Relaxed structures from a DFT study of F on O's site in amorphous In-Ga oxide (In:Ga = 2:1)

They can include metastable forms and reference structures, such as a clean host or a free molecule. Learned potentials proposed many of the starting structures, and made any amorphous part.

A periodic cell (FGa24In48O107, charge +1), relaxed in r2SCAN:
180
Lattice="13.2524 0 0 0 13.2524 0 0 0 13.2524" pbc="T T T"
O 9.806 6.755 0.025
O 13.145 0.906 0.147
O 6.634 10.879 0.173
O 10.475 2.26 0.543
Ga 0.563 5.204 0.549
Ga 12.25 2.688 0.63
O 12.012 4.648 0.675
Ga 10.175 5.002 0.696
O 11.684 11.414 0.681
In 4.052 0.102 0.793
F 4.916 8.992 0.792
O 1.745 3.842 0.893
O 9.452 9.568 0.853
O 0.968 10.132 0.954
O 3.257 11.476 1.038
O 7.288 6.84 1.172
Ga 3.016 7.109 1.235
O 8.369 12.786 1.291
Ga 12.426 12.93 1.312
O 2.748 1.59 1.478
O 4.298 5.86 1.526
In 3.709 3.719 1.593
In 9.121 7.759 1.814
O 7.561 2.555 1.941
O 1.21 6.354 1.871
In 0.364 8.355 1.933
In 9.88 11.326 1.886
In 9.34 1.267 2.098
Ga 1.732 11.303 2.115
In 6.6 11.441 2.21
O 12.884 2.436 2.349
Ga 5.866 6.554 2.298
O 9.629 5.393 2.399
O 2.802 8.487 2.394
O 5.375 13.188 2.391
O 11.051 13.239 2.539
O 11.507 7.813 2.608
O 0.54 12.71 2.595
In 1.387 1.493 3.132
O 8.218 10.689 3.239
O 4.651 3.025 3.261
O 5.646 7.981 3.434
In 6.254 1.601 3.456
In 8.225 4.306 3.538
O 6.324 5.245 3.549
Ga 4.152 9.181 3.451
O 5.227 10.667 3.6
O 2.593 10.953 3.643
O 10.054 2.707 3.708
Ga 11.891 2.926 3.842
O 8.931 7.717 3.849
O 0.2 9.468 3.774
O 10.897 10.789 3.765
In 1.169 5.146 3.934
Ga 11.655 9.138 3.932
In 10.799 6.232 4.035
O 8.673 0.369 4.079
O 12.315 4.719 4.052
O 3.312 5.595 4.317
In 4.09 12.357 4.25
O 1.629 3.186 4.437
Ga 4.831 4.498 4.418
In 12.084 12.549 4.355
O 2.692 0.646 4.496
O 12.549 1.395 4.788
O 7.458 2.806 4.782
In 7.234 8.294 4.831
O 5.718 0.213 4.904
In 9.009 11.615 4.908
O 0.829 6.879 5.017
Ga 9.009 1.868 5.105
O 9.406 5.155 5.169
O 3.49 8.867 5.22
In 1.565 10.24 5.301
O 11.3 7.953 5.364
In 3.021 2.249 5.802
In 2.762 6.991 5.822
O 0.162 11.761 5.781
O 4.655 3.543 5.949
O 10.703 12.275 6.038
O 7.002 6.558 6.2
O 8.908 9.827 6.187
O 3.204 11.503 6.195
O 6.365 9.439 6.275
O 9.803 1.751 6.744
Ga 8.681 5.881 6.657
In 13.055 7.61 6.73
Ga 10.208 8.704 6.742
O 8.092 12.311 6.724
In 6.176 0.144 6.845
In 12.832 1.48 6.829
In 4.458 9.922 6.817
O 1.411 8.917 6.998
O 4.2 1.074 7.254
Ga 7.456 10.587 7.336
O 1.575 1.458 7.404
O 12.214 3.369 7.386
O 4.049 6.59 7.4
Ga 9.827 13.226 7.429
O 1.49 5.812 7.465
O 9.287 7.386 7.611
O 11.793 9.225 7.59
In 12.424 11.547 7.604
Ga 5.864 6.464 7.653
O 5.684 11.561 7.678
In 2.74 12.843 7.708
O 6.948 1.733 7.831
O 12.008 6.174 7.804
In 5.215 2.947 7.926
Ga 13.231 4.824 7.936
O 11.745 0.291 8.084
O 9.224 4.812 8.088
O 3.235 3.712 8.317
O 6.223 4.756 8.267
In 10.342 3.025 8.393
Ga 2.976 5.564 8.61
O 1.157 11.562 8.612
O 3.922 9.688 8.805
O 9.132 0.007 9.122
O 6.151 7.562 9.083
In 1.786 9.513 9.067
O 7.445 10.15 9.114
O 11.055 11.081 9.113
In 1.868 2.563 9.343
In 10.502 6.128 9.312
O 0.626 4.231 9.554
Ga 11.521 9.383 9.577
In 7.648 4.539 9.688
In 8.048 8.255 9.701
In 5.38 11.047 9.72
O 3.546 12.635 9.679
In 7.47 1.125 9.78
O 8.765 2.799 9.803
O 2.4 7.661 9.869
O 10.22 8.143 9.95
O 5.533 2.378 10.081
O 13.216 8.949 10.108
O 3.948 5.668 10.188
O 0.877 1.052 10.332
O 11.054 4.001 10.258
In 4.48 7.744 10.425
O 8.545 6.26 10.465
In 10.52 12.475 10.499
O 6.276 12.759 10.593
In 1.634 12.35 10.688
O 12.074 6.318 10.808
In 4.484 0.799 11.006
O 10.997 1.163 11.031
Ga 12.765 4.532 11.026
O 3.006 2.687 11.146
In 4.619 4.053 11.216
O 12.746 12.258 11.339
In 1.002 7.447 11.404
O 4.801 9.83 11.425
Ga 12.711 0.95 11.507
O 1.728 10.416 11.472
O 6.665 4.457 11.581
In 9.797 2.706 11.719
O 11.033 9.768 11.675
O 7.964 8.931 11.776
O 9.112 11.809 11.868
O 8.04 1.472 11.987
O 5.859 7.425 12.018
O 13.048 2.938 12.114
O 0.896 5.47 12.051
In 11.141 7.683 12.05
O 2.804 0.209 12.256
Ga 9.285 10.073 12.339
In 7.586 6.228 12.405
In 12.926 10.417 12.479
Ga 6.212 9.213 12.58
In 7.359 12.738 12.583
In 1.843 2.105 12.801
O 2.655 7.824 12.828
O 5.629 0.782 12.883
O 8.871 4.262 12.894
In 3.132 9.887 12.947
O 12.953 8.168 13.028
In 6.863 2.781 13.155
O 4.872 3.41 13.218

A periodic cell (FGa24In48O107, charge +1), relaxed in HSE06:
180
Lattice="13.2524 0 0 0 13.2524 0 0 0 13.2524" pbc="T T T"
O 9.814 6.767 0.036
O 13.137 0.914 0.162
O 6.627 10.903 0.179
O 10.47 2.273 0.55
Ga 0.56 5.209 0.538
Ga 12.245 2.693 0.634
O 12.011 4.651 0.688
Ga 10.173 5.005 0.691
O 11.655 11.453 0.689
In 4.041 0.098 0.783
O 1.776 3.868 0.838
F 4.93 9.01 0.773
O 9.437 9.582 0.873
O 0.906 10.132 1.015
O 3.221 11.479 1.014
O 7.285 6.808 1.165
Ga 3.003 7.107 1.282
O 8.388 12.803 1.273
Ga 12.42 12.948 1.337
O 2.749 1.604 1.452
O 4.293 5.862 1.547
In 3.722 3.725 1.55
In 9.095 7.764 1.799
O 7.549 2.539 1.921
O 1.203 6.353 1.874
In 9.872 11.343 1.897
In 0.357 8.345 1.954
In 9.339 1.274 2.098
Ga 1.724 11.305 2.122
In 6.596 11.459 2.207
Ga 5.868 6.542 2.303
O 12.9 2.449 2.351
O 9.619 5.382 2.395
O 2.81 8.486 2.428
O 5.367 13.194 2.372
O 11.054 0.004 2.564
O 11.512 7.816 2.619
O 0.547 12.728 2.594
In 1.404 1.504 3.109
O 4.65 3.046 3.224
O 8.218 10.747 3.233
In 6.237 1.615 3.435
O 5.655 7.978 3.431
In 8.218 4.319 3.543
Ga 4.162 9.175 3.467
O 6.314 5.245 3.568
O 5.208 10.68 3.576
O 10.057 2.713 3.704
O 2.579 10.97 3.654
Ga 11.893 2.926 3.837
O 8.904 7.727 3.823
O 0.206 9.418 3.814
O 10.907 10.796 3.762
Ga 11.654 9.146 3.936
O 12.311 4.721 4.047
In 1.162 5.129 3.981
In 10.799 6.236 4.01
O 8.689 0.376 4.08
In 4.082 12.361 4.243
O 3.291 5.591 4.349
O 1.627 3.171 4.448
Ga 4.804 4.489 4.413
In 12.065 12.568 4.377
O 2.708 0.66 4.461
O 7.463 2.804 4.75
O 12.528 1.406 4.807
In 7.221 8.264 4.836
O 5.711 0.222 4.876
In 9.006 11.629 4.91
Ga 9.015 1.875 5.093
O 0.827 6.839 5.074
O 9.407 5.177 5.15
O 3.497 8.863 5.234
In 1.56 10.248 5.303
O 11.284 7.957 5.357
In 3.013 2.219 5.807
In 2.756 7 5.845
O 0.136 11.739 5.78
O 4.64 3.513 5.935
O 10.687 12.289 6.034
O 7.022 6.559 6.221
O 6.364 9.45 6.242
O 8.907 9.839 6.185
O 3.197 11.515 6.189
Ga 8.705 5.888 6.65
O 9.782 1.775 6.749
In 13.028 7.637 6.721
Ga 10.206 8.722 6.735
O 8.085 12.31 6.712
In 6.173 0.129 6.808
In 12.841 1.518 6.83
In 4.468 9.948 6.794
O 1.405 8.906 6.989
O 4.198 1.046 7.229
Ga 7.455 10.585 7.316
O 1.572 1.441 7.415
O 12.219 3.393 7.389
O 4.071 6.543 7.38
Ga 9.831 13.25 7.416
O 1.532 5.772 7.499
O 9.319 7.381 7.59
O 11.784 9.244 7.58
In 12.444 11.575 7.619
Ga 5.879 6.442 7.662
O 5.691 11.566 7.661
In 2.751 12.829 7.726
O 6.93 1.694 7.824
O 12.043 6.199 7.828
In 5.228 2.913 7.907
Ga 13.246 4.838 7.959
O 11.754 0.308 8.051
O 9.24 4.827 8.092
O 3.255 3.635 8.326
O 6.223 4.73 8.277
In 10.347 3.043 8.393
Ga 3.037 5.473 8.564
O 1.169 11.551 8.623
O 3.915 9.739 8.761
In 1.8 9.503 9.044
O 9.142 -0.001 9.11
O 6.154 7.549 9.084
O 7.418 10.133 9.088
O 11.132 11.093 9.152
In 10.479 6.181 9.28
In 1.853 2.543 9.364
O 0.61 4.197 9.566
Ga 11.549 9.374 9.572
In 7.662 4.537 9.685
In 8.032 8.273 9.735
In 5.385 11.044 9.698
O 3.533 12.639 9.691
In 7.472 1.111 9.764
O 8.751 2.791 9.782
O 10.201 8.185 9.933
O 2.469 7.759 9.967
O 5.525 2.351 10.071
O 13.237 8.878 10.062
O 3.935 5.643 10.172
O 11.055 3.908 10.266
O 0.875 1.042 10.365
In 4.512 7.709 10.438
O 8.528 6.273 10.456
In 10.503 12.468 10.499
O 6.279 12.751 10.58
In 1.631 12.336 10.708
O 11.949 6.259 10.808
In 4.491 0.782 11.005
Ga 12.734 4.521 11.022
O 10.987 1.118 11.087
O 3.006 2.684 11.144
In 4.631 4.025 11.184
In 1.054 7.506 11.449
O 4.814 9.837 11.411
O 12.768 12.246 11.37
Ga 12.706 0.924 11.534
O 1.696 10.42 11.529
O 6.668 4.451 11.559
In 9.796 2.694 11.705
O 11.054 9.74 11.704
O 7.968 8.968 11.779
O 9.109 11.794 11.856
O 8.033 1.471 11.971
O 0.823 5.532 12.038
O 5.893 7.441 12.006
O 13.057 2.945 12.133
In 11.166 7.667 12.059
O 2.811 0.218 12.251
In 7.582 6.2 12.401
Ga 9.311 10.072 12.355
In 12.912 10.435 12.535
Ga 6.223 9.239 12.568
In 7.367 12.737 12.577
In 1.838 2.108 12.784
O 5.623 0.763 12.874
O 8.883 4.267 12.874
O 2.659 7.843 12.887
In 3.156 9.891 12.93
O 12.961 8.175 13.03
In 6.863 2.76 13.144
O 4.899 3.427 13.195

A periodic cell (FGa24In48O107, charge -1), relaxed in r2SCAN:
180
Lattice="13.2524 0 0 0 13.2524 0 0 0 13.2524" pbc="T T T"
O 13.043 0.953 0.119
O 9.707 6.661 0.106
O 6.716 10.939 0.144
O 4.947 3.353 0.215
O 11.854 4.95 0.417
O 1.025 3.389 0.539
Ga 1.202 5.212 0.5
Ga 12.383 3.004 0.603
O 11.721 11.349 0.637
O 10.481 2.622 0.699
In 4.204 0.116 0.798
Ga 10.047 4.677 0.77
O 3.033 5.284 0.821
F 5.012 9.253 0.856
O 9.475 9.523 0.869
O 1.118 10.151 0.916
Ga 3.822 7.006 0.996
O 3.356 11.521 1.124
O 7.376 6.913 1.23
O 8.553 12.843 1.167
Ga 12.391 12.921 1.239
O 2.763 1.523 1.429
In 3.588 3.51 1.817
In 9.899 11.303 1.836
O 7.642 2.601 1.91
In 9.189 7.723 1.903
In 9.423 1.318 2.038
O 0.743 6.205 1.997
In 0.836 8.293 2.014
Ga 1.752 11.388 2.073
Ga 5.859 6.683 2.231
In 6.536 11.273 2.185
O 2.983 8.267 2.269
O 12.685 2.417 2.387
O 5.469 13.106 2.427
O 9.637 5.223 2.465
O 0.511 12.73 2.527
O 11.047 13.197 2.496
O 11.336 7.741 2.621
In 1.235 1.543 3.039
O 8.236 10.697 3.17
In 6.46 1.496 3.382
O 4.803 2.978 3.438
O 6.331 5.292 3.443
O 2.084 3.414 3.513
O 5.782 8.03 3.532
Ga 4.208 9.044 3.472
In 8.166 4.264 3.55
O 5.155 10.646 3.621
O 2.495 10.909 3.627
O 0.227 9.359 3.738
O 10.065 2.572 3.783
In 1.127 5.219 3.821
O 10.927 10.75 3.767
O 8.348 0.424 3.895
Ga 11.853 2.929 3.939
O 8.9 7.599 3.926
Ga 11.664 9.058 3.899
In 10.731 6.2 4.129
In 3.997 12.305 4.179
O 12.301 4.681 4.27
O 3.427 5.722 4.342
In 12.1 12.568 4.312
O 2.568 0.638 4.367
Ga 4.95 4.676 4.504
O 12.763 1.452 4.821
O 7.439 2.783 4.821
In 8.984 11.632 4.821
O 5.337 0.523 4.935
In 7.268 8.089 5.042
Ga 8.975 1.761 5.076
O 0.87 6.849 5.054
In 3.747 2.078 5.217
O 9.336 5.035 5.219
O 3.531 8.859 5.233
In 1.524 10.204 5.309
O 11.306 7.958 5.416
O 10.438 12.932 5.535
O 0.034 11.668 5.799
In 2.767 6.979 5.893
O 4.665 3.718 6.039
O 3.181 11.547 6.15
O 6.646 6.286 6.166
O 6.538 9.608 6.218
O 7.982 12.491 6.531
Ga 8.464 5.862 6.565
O 9.299 10.322 6.574
In 4.563 10.013 6.726
In 6.099 0.259 6.816
O 9.649 1.861 6.787
In 13.04 7.543 6.757
O 8.739 7.66 6.839
In 12.777 1.397 6.904
Ga 10.214 8.755 6.945
O 1.45 8.863 6.961
O 4.085 1.188 7.218
Ga 9.754 0.038 7.286
Ga 7.56 10.758 7.343
O 12.166 3.326 7.361
O 3.927 6.58 7.54
O 1.336 5.876 7.608
O 11.95 9.235 7.582
O 5.692 11.667 7.633
In 12.51 11.347 7.734
In 2.715 12.891 7.69
O 1.34 1.246 7.83
O 11.863 6.152 7.839
Ga 5.721 6.397 7.769
O 11.604 0.025 7.927
O 6.788 1.824 7.869
Ga 13.112 4.806 8.009
In 5.022 3.017 8.061
O 9.037 5.061 8.116
In 10.18 3.289 8.202
O 3.118 3.824 8.512
O 6.099 4.755 8.465
O 1.205 11.509 8.639
O 3.931 9.799 8.689
Ga 2.833 5.683 8.821
O 8.946 13.149 8.948
In 1.862 9.461 8.998
O 6.058 7.573 9.144
O 10.04 8.267 9.086
O 7.384 10.239 9.1
O 11.259 10.924 9.349
In 1.799 2.563 9.45
In 10.432 6.187 9.462
O 0.501 4.193 9.627
In 7.941 8.328 9.656
In 5.37 11.081 9.674
O 3.549 12.688 9.652
In 7.451 1.205 9.763
O 8.748 2.863 9.753
In 7.576 4.586 9.824
O 2.49 7.586 9.774
Ga 11.549 9.162 9.76
O 10.947 4.158 10.021
O 0.071 8.797 10.055
O 5.557 2.433 10.205
In 10.268 12.361 10.31
O 3.871 5.643 10.422
O 8.505 6.376 10.479
O 6.323 12.77 10.571
O 0.92 1.13 10.743
In 4.478 7.67 10.659
In 1.68 12.283 10.704
O 11.94 6.391 10.921
In 4.557 0.783 11.019
O 10.86 0.932 10.98
Ga 12.621 4.588 11.066
O 3.053 2.596 11.225
In 1.182 7.5 11.407
O 4.869 9.865 11.4
O 1.812 10.29 11.419
O 12.917 12.158 11.428
Ga 12.549 0.808 11.548
In 4.541 4.054 11.493
In 9.972 2.738 11.618
O 6.567 4.599 11.681
O 7.987 8.903 11.724
O 11.115 9.229 11.682
O 9.178 11.575 11.843
O 8.15 1.48 11.932
O 12.273 2.948 11.924
O 0.847 5.539 12.003
O 5.883 7.481 12.204
O 2.963 0.004 12.265
Ga 9.459 9.825 12.321
In 7.675 6.321 12.48
In 12.938 10.291 12.476
In 7.51 12.74 12.546
Ga 6.288 9.301 12.56
In 1.827 1.782 12.72
O 8.794 4.215 12.745
O 3.01 7.84 12.691
O 5.756 0.774 12.883
In 11.613 7.027 12.863
In 3.186 9.951 12.974
In 6.963 2.833 13.119
O 0.025 8.159 13.143

A periodic cell (FGa24In48O107, charge -1), relaxed in HSE06:
180
Lattice="13.2524 0 0 0 13.2524 0 0 0 13.2524" pbc="T T T"
O 13.012 0.975 0.105
O 9.727 6.657 0.115
O 4.974 3.348 0.196
O 6.722 10.947 0.158
O 1.003 3.387 0.464
O 11.84 4.925 0.546
Ga 1.231 5.2 0.493
Ga 12.372 2.998 0.6
O 10.469 2.614 0.734
O 11.711 11.399 0.653
In 4.203 0.108 0.793
Ga 10.025 4.624 0.803
O 3.049 5.267 0.814
F 5.027 9.255 0.844
O 9.479 9.539 0.874
O 1.108 10.155 0.929
Ga 3.821 7 1.014
O 3.348 11.518 1.1
O 8.609 12.869 1.135
O 7.385 6.895 1.222
Ga 12.384 12.965 1.267
O 2.776 1.533 1.398
In 3.617 3.501 1.795
In 9.897 11.319 1.84
O 7.628 2.586 1.904
In 9.186 7.728 1.884
O 0.772 6.224 1.978
In 0.87 8.305 2.002
In 9.421 1.322 2.055
Ga 1.753 11.403 2.061
Ga 5.871 6.686 2.231
In 6.497 11.249 2.188
O 2.992 8.263 2.293
O 12.708 2.398 2.379
O 5.465 13.097 2.421
O 9.589 5.203 2.474
O 0.537 12.764 2.498
O 11.054 13.208 2.533
O 11.308 7.721 2.624
In 1.265 1.563 3.021
O 8.221 10.755 3.158
In 6.464 1.483 3.373
O 4.795 2.965 3.436
O 2.069 3.459 3.418
O 6.3 5.286 3.452
O 5.798 8.028 3.541
Ga 4.216 9.011 3.498
In 8.13 4.279 3.569
O 5.115 10.64 3.609
O 2.458 10.95 3.636
O 0.23 9.305 3.74
O 10.08 2.565 3.788
In 1.108 5.234 3.804
O 10.932 10.743 3.753
O 8.344 0.438 3.892
Ga 11.866 2.919 3.922
O 8.876 7.61 3.903
Ga 11.661 9.047 3.883
In 10.71 6.193 4.107
O 12.288 4.681 4.228
In 3.981 12.3 4.19
O 2.596 0.671 4.342
In 12.085 12.577 4.33
O 3.406 5.719 4.378
Ga 4.912 4.662 4.497
O 12.769 1.457 4.832
O 7.436 2.778 4.804
In 8.969 11.647 4.816
O 5.353 0.496 4.932
Ga 8.977 1.774 5.066
O 0.862 6.795 5.113
In 7.272 8.085 5.051
In 3.799 2.042 5.231
O 9.32 5.056 5.212
O 3.519 8.849 5.248
In 1.511 10.195 5.298
O 11.3 7.952 5.401
O 10.418 12.93 5.527
O 0.021 11.647 5.781
In 2.753 6.966 5.926
O 4.668 3.698 6.035
O 3.174 11.555 6.15
O 6.663 6.306 6.195
O 6.517 9.605 6.202
O 9.27 10.318 6.536
O 7.976 12.488 6.529
Ga 8.475 5.882 6.571
In 4.552 10.022 6.719
In 6.106 0.245 6.817
O 9.644 1.878 6.779
In 13.016 7.561 6.759
O 8.758 7.673 6.835
In 12.808 1.432 6.906
Ga 10.216 8.777 6.913
O 1.43 8.864 6.953
O 4.097 1.167 7.214
Ga 9.767 0.06 7.274
Ga 7.547 10.748 7.321
O 12.188 3.347 7.357
O 3.933 6.565 7.554
O 11.93 9.268 7.552
O 5.691 11.662 7.626
O 1.36 5.867 7.661
In 12.529 11.364 7.727
In 2.723 12.881 7.706
Ga 5.728 6.391 7.788
O 11.627 0.041 7.873
O 1.351 1.236 7.851
O 6.772 1.807 7.875
O 11.889 6.175 7.864
Ga 13.121 4.819 8.039
In 5.03 3.009 8.06
O 9.041 5.073 8.111
In 10.183 3.311 8.175
O 3.136 3.794 8.535
O 6.1 4.746 8.483
O 1.212 11.496 8.643
O 3.919 9.833 8.666
Ga 2.855 5.653 8.834
O 8.956 13.175 8.93
In 1.866 9.442 8.987
O 10.045 8.283 9.109
O 7.376 10.224 9.075
O 6.067 7.566 9.16
O 11.291 10.965 9.344
In 1.802 2.552 9.467
In 10.431 6.207 9.465
O 8.757 2.867 9.744
O 0.512 4.181 9.651
In 7.947 8.334 9.672
In 5.384 11.07 9.662
O 3.539 12.691 9.659
In 7.45 1.212 9.761
In 7.593 4.589 9.821
O 2.53 7.618 9.826
Ga 11.552 9.195 9.768
O 10.959 4.17 9.944
O 0.068 8.74 9.995
O 5.552 2.413 10.203
In 10.22 12.346 10.296
O 3.864 5.624 10.444
O 8.499 6.378 10.476
O 6.322 12.77 10.552
In 4.5 7.639 10.677
In 1.698 12.256 10.714
O 0.905 1.134 10.761
In 4.565 0.764 11.019
O 10.864 0.893 10.992
Ga 12.595 4.595 11.043
O 11.859 6.359 10.978
O 3.062 2.58 11.226
In 1.188 7.559 11.428
O 4.88 9.868 11.394
O 1.805 10.261 11.428
In 4.569 4.022 11.469
O 12.974 12.134 11.463
Ga 12.547 0.738 11.551
In 9.976 2.72 11.596
O 6.586 4.595 11.671
O 7.999 8.923 11.722
O 11.132 9.335 11.661
O 9.142 11.576 11.822
O 8.138 1.483 11.917
O 12.174 3.004 11.928
O 0.774 5.618 12.041
O 5.912 7.49 12.194
O 2.965 0 12.258
Ga 9.471 9.838 12.326
In 7.696 6.313 12.479
In 12.905 10.304 12.533
Ga 6.299 9.312 12.552
In 7.512 12.747 12.558
In 1.826 1.768 12.705
O 8.812 4.194 12.734
O 3.002 7.85 12.731
O 5.748 0.746 12.876
In 11.678 6.904 12.958
In 3.198 9.952 12.956
In 6.983 2.836 13.115
O 13.241 8.182 13.153

A periodic cell (Ga24In48O108), relaxed in r2SCAN:
180
Lattice="13.2524 0 0 0 13.2524 0 0 0 13.2524" pbc="T T T"
O 12.963 1.022 0.035
O 3.13 5.264 0.003
O 4.927 3.213 0.189
O 9.716 6.633 0.153
Ga 1.325 5.189 0.339
O 6.381 10.805 0.316
O 0.929 3.428 0.357
Ga 12.323 3.022 0.559
Ga 3.876 7.007 0.556
O 11.63 11.444 0.563
O 10.396 2.561 0.719
O 11.765 4.888 0.725
O 1.12 10.289 0.702
In 4.156 0.194 0.796
Ga 9.942 4.569 0.886
O 9.396 9.518 0.889
O 3.38 11.546 1.051
O 7.341 6.995 1.238
O 8.377 12.677 1.176
Ga 12.345 13.003 1.195
O 2.765 1.631 1.342
In 3.79 3.86 1.789
O 4.645 5.897 1.847
O 1.124 6.296 1.822
In 1.069 8.389 1.77
O 7.603 2.566 1.908
In 9.209 7.713 1.924
O 3.332 8.507 1.858
In 9.92 11.264 1.862
In 9.31 1.242 1.994
Ga 1.73 11.474 1.959
O 12.689 2.398 2.326
In 6.682 11.486 2.293
O 0.496 12.809 2.436
O 5.41 13.194 2.44
O 10.982 13.206 2.446
O 9.529 5.205 2.543
Ga 6.169 6.559 2.55
O 11.313 7.703 2.622
In 1.325 1.697 2.907
O 2.091 3.662 3.131
O 8.287 10.611 3.237
In 6.427 1.555 3.413
Ga 4.305 9.105 3.378
O 4.818 3.079 3.491
O 5.847 8.068 3.545
O 0.34 9.364 3.506
O 2.47 11.03 3.53
O 5.191 10.723 3.59
In 1.13 5.354 3.747
O 11.012 10.766 3.742
O 8.293 0.311 3.768
O 10.069 2.537 3.772
In 8.307 4.121 3.786
O 6.547 5.274 3.816
Ga 11.789 9.066 3.801
Ga 11.862 2.959 3.867
O 8.858 7.541 3.932
In 3.98 12.382 4.114
O 12.313 4.727 4.172
In 10.712 6.238 4.171
O 2.573 0.789 4.313
In 12.118 12.664 4.258
O 3.428 5.739 4.48
Ga 4.96 4.724 4.608
O 12.765 1.505 4.781
In 9.038 11.602 4.843
O 7.539 2.581 4.922
O 5.334 0.537 4.959
Ga 9.105 1.51 5.034
O 0.875 6.969 4.977
In 7.318 8.189 5.092
O 3.525 8.941 5.106
In 1.535 10.247 5.204
In 3.81 2.105 5.269
O 9.417 5.053 5.371
O 11.364 8.073 5.379
O 10.366 13.118 5.413
O 13.224 11.626 5.712
In 2.754 7.086 5.899
O 4.73 3.723 6.111
O 3.167 11.622 6.078
O 6.569 9.722 6.205
O 6.614 6.456 6.296
O 8.031 12.566 6.531
Ga 8.409 5.94 6.596
In 4.57 10.115 6.636
O 9.347 10.409 6.619
In 13.06 7.598 6.732
In 6.147 0.359 6.828
O 9.645 1.883 6.804
O 8.787 7.734 6.772
In 12.748 1.503 6.863
Ga 10.252 8.817 6.926
O 1.46 8.946 6.909
O 4.1 1.243 7.246
Ga 9.752 0.091 7.334
O 12.128 3.419 7.28
Ga 7.565 10.849 7.371
O 1.265 5.931 7.528
O 3.876 6.688 7.572
O 5.72 11.743 7.607
In 2.698 12.971 7.627
O 11.961 9.266 7.652
In 12.501 11.395 7.698
O 11.604 0.057 7.813
O 1.315 1.324 7.787
O 11.818 6.272 7.803
O 6.771 1.903 7.941
Ga 5.651 6.471 7.876
Ga 13.024 4.881 7.984
In 4.988 3.079 8.15
In 10.084 3.388 8.111
O 8.909 5.135 8.156
O 3.063 3.898 8.479
O 6.05 4.823 8.52
O 1.192 11.605 8.545
O 3.949 9.825 8.605
Ga 2.738 5.749 8.784
In 1.861 9.578 8.983
O 8.893 13.202 8.972
O 9.946 8.351 9.055
O 7.37 10.283 9.118
O 5.972 7.616 9.304
O 11.191 11.048 9.304
In 1.743 2.639 9.413
In 10.347 6.273 9.411
O 0.509 4.333 9.613
In 5.313 11.14 9.626
O 3.565 12.786 9.579
O 2.289 7.617 9.686
In 7.878 8.361 9.668
Ga 11.442 9.273 9.726
In 7.429 1.269 9.816
O 8.755 2.935 9.837
O 10.987 4.275 9.771
In 7.49 4.609 9.906
O 13.216 9.085 10.224
O 5.604 2.533 10.294
O 3.819 5.748 10.367
In 10.044 12.278 10.375
O 8.445 6.417 10.51
In 4.281 7.78 10.646
In 1.707 12.372 10.615
O 6.268 12.792 10.56
O 0.829 1.201 10.704
Ga 12.476 4.651 10.934
O 11.765 6.48 10.933
In 4.529 0.878 10.996
O 10.788 0.795 11.093
O 2.089 10.387 11.066
O 3.03 2.653 11.157
In 0.971 7.576 11.317
O 4.885 9.838 11.362
O 13.018 12.106 11.425
Ga 12.514 0.661 11.499
In 4.383 4.231 11.634
O 10.914 9.384 11.59
In 9.912 2.656 11.671
O 6.455 4.777 11.76
O 7.797 8.702 11.839
O 8.862 11.429 11.8
O 12.015 3.118 11.893
O 8.111 1.423 11.978
O 0.503 5.701 12.066
O 2.936 0.05 12.212
Ga 9.292 9.726 12.35
In 12.723 10.28 12.413
In 7.731 6.309 12.546
O 2.763 7.998 12.531
In 7.324 12.657 12.545
Ga 6.185 9.264 12.614
In 1.813 1.821 12.666
O 5.373 7.569 12.685
O 8.721 4.198 12.784
In 3.093 10.102 12.821
O 5.717 0.734 12.867
In 11.707 6.773 13.017
In 6.927 2.824 13.112
O 13.12 8.25 13.153
